Relaxed structures: P42/mnm RuO2(101) on P63/mmc V2AlC(0001)

4 cells of RuO2(101) on 13 of V2AlC(0001), with [12-1] along [7-5-20]; the film is strained by +0.6% and −4.7% in the plane and +1.6% along its normal. The learned potential PET-MAD placed the film on the substrate, for up to three pairs of terminations. DFT then relaxed up to 6 Å on each side of the interface, with the rest of the substrate held and the rest of the film rigid, and the same atoms of each slab alone.

The interface (26 Al, 26 C, 80 O, 40 Ru and 52 V atoms), relaxed in r2SCAN+rVV10:
224
Lattice="-2.8797 9.9757 0 -7.1993 -7.4818 0 0 0 38.4" pbc="T T F"
Al -7.198 -5.815 7.043
Al -5.758 -3.321 7.043
Al -7.198 -0.827 7.043
Al -4.318 -0.827 7.043
Al -1.438 -0.827 7.043
Al -8.638 1.667 7.043
Al -5.758 1.667 7.043
Al -2.878 1.667 7.043
Al -7.198 4.161 7.043
Al -4.318 4.161 7.043
Al -1.438 4.161 7.043
Al -5.758 6.655 7.043
Al -2.878 6.655 7.043
V -7.199 -4.155 9.247
V -4.319 -4.155 9.247
V -8.639 -1.661 9.247
V -5.759 -1.661 9.247
V -2.879 -1.661 9.247
V -7.199 0.833 9.247
V -4.319 0.833 9.247
V -1.439 0.833 9.247
V -8.639 3.327 9.247
V -5.759 3.327 9.247
V -2.879 3.327 9.247
V -4.319 5.821 9.247
V -2.879 8.315 9.247
C -7.199 -7.478 10.371
C -5.759 -4.984 10.371
C -7.199 -2.49 10.371
C -4.319 -2.49 10.371
C -8.639 0.003 10.371
C -5.759 0.003 10.371
C -2.88 0.004 10.371
C -7.199 2.497 10.371
C -4.319 2.497 10.371
C -1.44 2.497 10.371
C -5.759 4.991 10.371
C -2.88 4.991 10.371
C -4.319 7.485 10.371
V -7.199 -5.816 11.503
V -5.759 -3.323 11.503
V -7.199 -0.829 11.503
V -4.319 -0.829 11.503
V -1.44 -0.829 11.503
V -8.639 1.665 11.503
V -5.759 1.665 11.503
V -2.879 1.665 11.503
V -7.199 4.159 11.503
V -4.319 4.159 11.503
V -1.44 4.159 11.503
V -5.759 6.653 11.503
V -2.879 6.653 11.503
Al -7.199 -4.157 13.651
Al -4.32 -4.157 13.651
Al -8.639 -1.663 13.651
Al -5.76 -1.663 13.651
Al -2.88 -1.663 13.651
Al -7.199 0.831 13.651
Al -4.32 0.831 13.651
Al -1.44 0.831 13.651
Al -8.639 3.325 13.651
Al -5.76 3.325 13.651
Al -2.88 3.325 13.651
Al -4.32 5.819 13.651
Al -2.88 8.313 13.651
V -7.212 -0.809 15.74
V -5.754 -3.364 15.811
V -4.306 -0.853 15.753
V -1.423 -0.802 15.823
V -5.787 1.718 15.802
V -2.881 1.658 15.797
V -1.448 4.122 15.814
V -4.296 4.165 15.816
V -5.75 6.658 15.782
V -2.849 6.65 15.802
V -7.214 -5.808 15.871
V -8.624 1.678 15.859
V -7.193 4.18 15.851
C -7.182 -2.508 16.832
C -5.776 0.003 16.766
C -4.341 -2.497 16.902
C -2.912 -0.01 16.898
C -4.339 2.478 16.876
C -5.729 5.028 16.922
C -2.821 5.007 16.945
C -4.306 7.501 16.874
C -5.766 -4.978 16.988
C -8.594 -0.002 16.966
C -0.017 0.02 17.003
C -7.202 2.521 17.026
C -1.455 2.49 16.984
V -8.509 -1.677 18.024
V -2.883 -1.711 18.028
V -5.767 -1.595 17.976
V -4.398 0.818 17.978
V -2.95 3.321 18.048
V -4.298 5.84 18.026
V -2.873 8.294 18.033
V -4.314 -4.157 18.123
V -1.591 0.82 18.13
V -8.687 3.344 18.1
V -5.716 3.376 18.121
V -7.207 -4.087 18.22
V -7.109 0.834 18.16
O -5.662 -0.03 19.336
O -3.137 1.605 19.281
O -5.402 6.831 19.337
O -6.944 -2.349 19.381
O -1.684 3.699 19.432
O -6.567 4.445 19.455
O -8.938 3.095 19.843
O -2.911 8.057 19.783
Ru -1.823 -1.297 20.228
Ru -8.32 1.293 20.221
Ru -5.049 1.766 20.189
Ru -4.775 5.027 20.238
Ru -5.418 -5.082 20.316
Ru -5.122 -1.798 20.309
Ru -1.383 1.963 20.325
Ru -8.745 -1.994 20.378
O -3.519 -1.074 21.061
O -8.086 -0.359 21.13
O -1.222 0.267 21.14
O -6.717 1.951 21.101
O -4.433 3.371 21.084
O -7.063 -4.872 21.212
O -4.824 -3.44 21.151
O -3.194 5.693 21.171
O -5.692 -1.031 22.122
O -4.304 1.236 22.117
O -5.343 5.785 22.145
O -7.876 -2.526 22.178
O -2.086 2.678 22.176
O -7.561 4.339 22.172
O -4.029 8.066 22.213
O -8.911 2.011 22.251
Ru -4.163 -3.914 22.936
Ru -7.404 -0.805 22.935
Ru -3.993 -0.468 22.904
Ru -0.564 -0.213 22.937
Ru -7.218 2.623 22.917
Ru -3.802 2.924 22.916
Ru -3.663 6.364 22.944
Ru -7.59 -4.233 22.962
O -7.279 -5.95 23.747
O -5.884 -3.674 23.749
O -3.672 -2.185 23.724
O -9.134 -0.563 23.732
O -2.29 0.081 23.729
O -6.905 0.915 23.733
O -5.518 3.192 23.72
O -3.314 4.653 23.73
O -8.092 -3.545 24.743
O -6.699 -1.278 24.719
O -4.489 0.202 24.711
O -3.111 2.463 24.721
O -7.725 3.301 24.716
O -6.342 5.581 24.723
O -4.129 7.042 24.742
O -2.761 9.321 24.743
Ru -6.569 -6.417 25.52
Ru -6.389 -2.987 25.522
Ru -2.969 -2.676 25.52
Ru -6.209 0.442 25.52
Ru -2.789 0.754 25.522
Ru -6.029 3.871 25.522
Ru -2.609 4.183 25.52
Ru -2.429 7.612 25.522
O -6.104 -4.702 26.326
O -4.692 -2.437 26.326
O -2.505 -0.961 26.326
O -7.932 0.68 26.326
O -1.093 1.304 26.326
O -5.744 2.156 26.326
O -4.333 4.421 26.326
O -2.145 5.897 26.326
O -6.888 -2.303 27.305
O -5.508 -0.027 27.303
O -3.288 1.438 27.305
O -8.747 3.09 27.303
O -1.908 3.713 27.303
O -6.528 4.555 27.305
O -5.148 6.831 27.303
O -2.928 8.296 27.305
Ru -5.361 -5.178 28.114
Ru -8.601 -2.061 28.114
Ru -5.202 -1.728 28.116
Ru -1.762 -1.437 28.114
Ru -8.442 1.389 28.116
Ru -5.002 1.68 28.114
Ru -1.602 2.013 28.116
Ru -4.842 5.13 28.116
O -7.093 -4.898 28.888
O -4.856 -3.451 28.886
O -3.494 -1.157 28.888
O -8.096 -0.333 28.886
O -1.257 0.29 28.886
O -6.733 1.96 28.888
O -4.497 3.408 28.886
O -3.134 5.701 28.888
O -7.9 -2.533 29.897
O -5.699 -1.049 29.901
O -4.301 1.208 29.897
O -8.938 2.069 29.901
O -2.099 2.692 29.901
O -7.54 4.325 29.897
O -5.339 5.81 29.901
O -3.941 8.066 29.897
Ru -7.499 -4.275 30.665
Ru -4.217 -3.834 30.664
Ru -7.457 -0.716 30.664
Ru -3.9 -0.534 30.665
Ru -0.617 -0.093 30.664
Ru -7.139 2.583 30.665
Ru -3.857 3.025 30.664
Ru -3.54 6.324 30.665
O -7.325 -5.956 31.411
O -5.904 -3.721 31.417
O -3.726 -2.215 31.411
O -9.144 -0.603 31.417
O -2.304 0.02 31.417
O -6.965 0.903 31.411
O -5.544 3.138 31.417
O -3.366 4.644 31.411

The strained slab of P42/mnm RuO2(101) alone (80 O and 40 Ru atoms), relaxed in r2SCAN+rVV10:
120
Lattice="-2.8797 9.9757 0 -7.1993 -7.4818 0 0 0 25.6" pbc="T T F"
O -6.856 -2.251 6.923
O -5.438 -0.013 6.929
O -3.256 1.49 6.923
O -8.678 3.104 6.929
O -1.838 3.727 6.929
O -6.496 4.607 6.922
O -5.078 6.845 6.929
O -2.896 8.348 6.922
Ru -5.305 -5.255 7.662
Ru -8.545 -2.138 7.662
Ru -5.258 -1.7 7.661
Ru -1.705 -1.515 7.662
Ru -8.498 1.418 7.66
Ru -4.945 1.603 7.662
Ru -1.659 2.041 7.661
Ru -4.899 5.159 7.66
O -7.053 -4.908 8.421
O -4.844 -3.433 8.427
O -3.453 -1.167 8.421
O -8.084 -0.315 8.427
O -1.245 0.308 8.427
O -6.693 1.95 8.421
O -4.484 3.426 8.427
O -3.093 5.691 8.421
O -7.866 -2.492 9.433
O -5.638 -1.035 9.434
O -4.266 1.249 9.433
O -8.877 2.083 9.434
O -2.038 2.706 9.434
O -7.506 4.366 9.433
O -5.278 5.824 9.434
O -3.906 8.107 9.433
Ru -7.534 -4.214 10.205
Ru -4.132 -3.888 10.207
Ru -7.372 -0.77 10.207
Ru -3.935 -0.473 10.205
Ru -0.532 -0.147 10.207
Ru -7.174 2.644 10.205
Ru -3.772 2.971 10.207
Ru -3.575 6.385 10.205
O -7.217 -5.914 11.011
O -5.841 -3.635 11.013
O -3.617 -2.173 11.011
O -9.081 -0.518 11.013
O -2.241 0.106 11.013
O -6.857 0.945 11.011
O -5.481 3.223 11.013
O -3.257 4.686 11.011
O -8.037 -3.514 12.006
O -6.65 -1.244 12.004
O -4.438 0.227 12.006
O -9.89 1.873 12.004
O -3.051 2.497 12.004
O -7.677 3.344 12.006
O -6.29 5.614 12.004
O -4.078 7.085 12.006
Ru -6.516 -6.381 12.799
Ru -6.335 -2.952 12.801
Ru -2.916 -2.64 12.799
Ru -6.155 0.477 12.799
Ru -2.736 0.789 12.801
Ru -5.976 3.906 12.801
Ru -2.556 4.218 12.799
Ru -2.376 7.647 12.801
O -6.051 -4.667 13.605
O -4.639 -2.402 13.605
O -2.451 -0.926 13.605
O -7.879 0.716 13.605
O -1.04 1.339 13.605
O -5.691 2.192 13.605
O -4.279 4.457 13.605
O -2.091 5.933 13.605
O -6.835 -2.268 14.584
O -5.454 0.008 14.582
O -3.235 1.473 14.584
O -8.694 3.126 14.582
O -1.855 3.749 14.582
O -6.475 4.59 14.584
O -5.094 6.866 14.582
O -2.875 8.331 14.584
Ru -5.308 -5.143 15.393
Ru -8.548 -2.025 15.393
Ru -5.149 -1.693 15.395
Ru -1.708 -1.402 15.393
Ru -8.388 1.425 15.395
Ru -4.948 1.716 15.393
Ru -1.549 2.048 15.395
Ru -4.789 5.166 15.395
O -7.04 -4.863 16.167
O -4.803 -3.415 16.165
O -3.44 -1.122 16.167
O -8.043 -0.298 16.165
O -1.204 0.326 16.165
O -6.68 1.995 16.167
O -4.443 3.443 16.165
O -3.08 5.736 16.167
O -7.847 -2.497 17.176
O -5.645 -1.013 17.18
O -4.247 1.244 17.176
O -8.885 2.104 17.18
O -2.046 2.728 17.18
O -7.487 4.361 17.176
O -5.285 5.845 17.18
O -3.887 8.102 17.176
Ru -7.446 -4.24 17.944
Ru -4.164 -3.798 17.942
Ru -7.403 -0.681 17.942
Ru -3.846 -0.499 17.944
Ru -0.564 -0.057 17.942
Ru -7.086 2.618 17.944
Ru -3.804 3.06 17.942
Ru -3.486 6.359 17.944
O -7.272 -5.92 18.69
O -5.851 -3.685 18.696
O -3.672 -2.179 18.69
O -9.09 -0.568 18.696
O -2.251 0.056 18.696
O -6.912 0.938 18.69
O -5.491 3.173 18.696
O -3.312 4.679 18.69
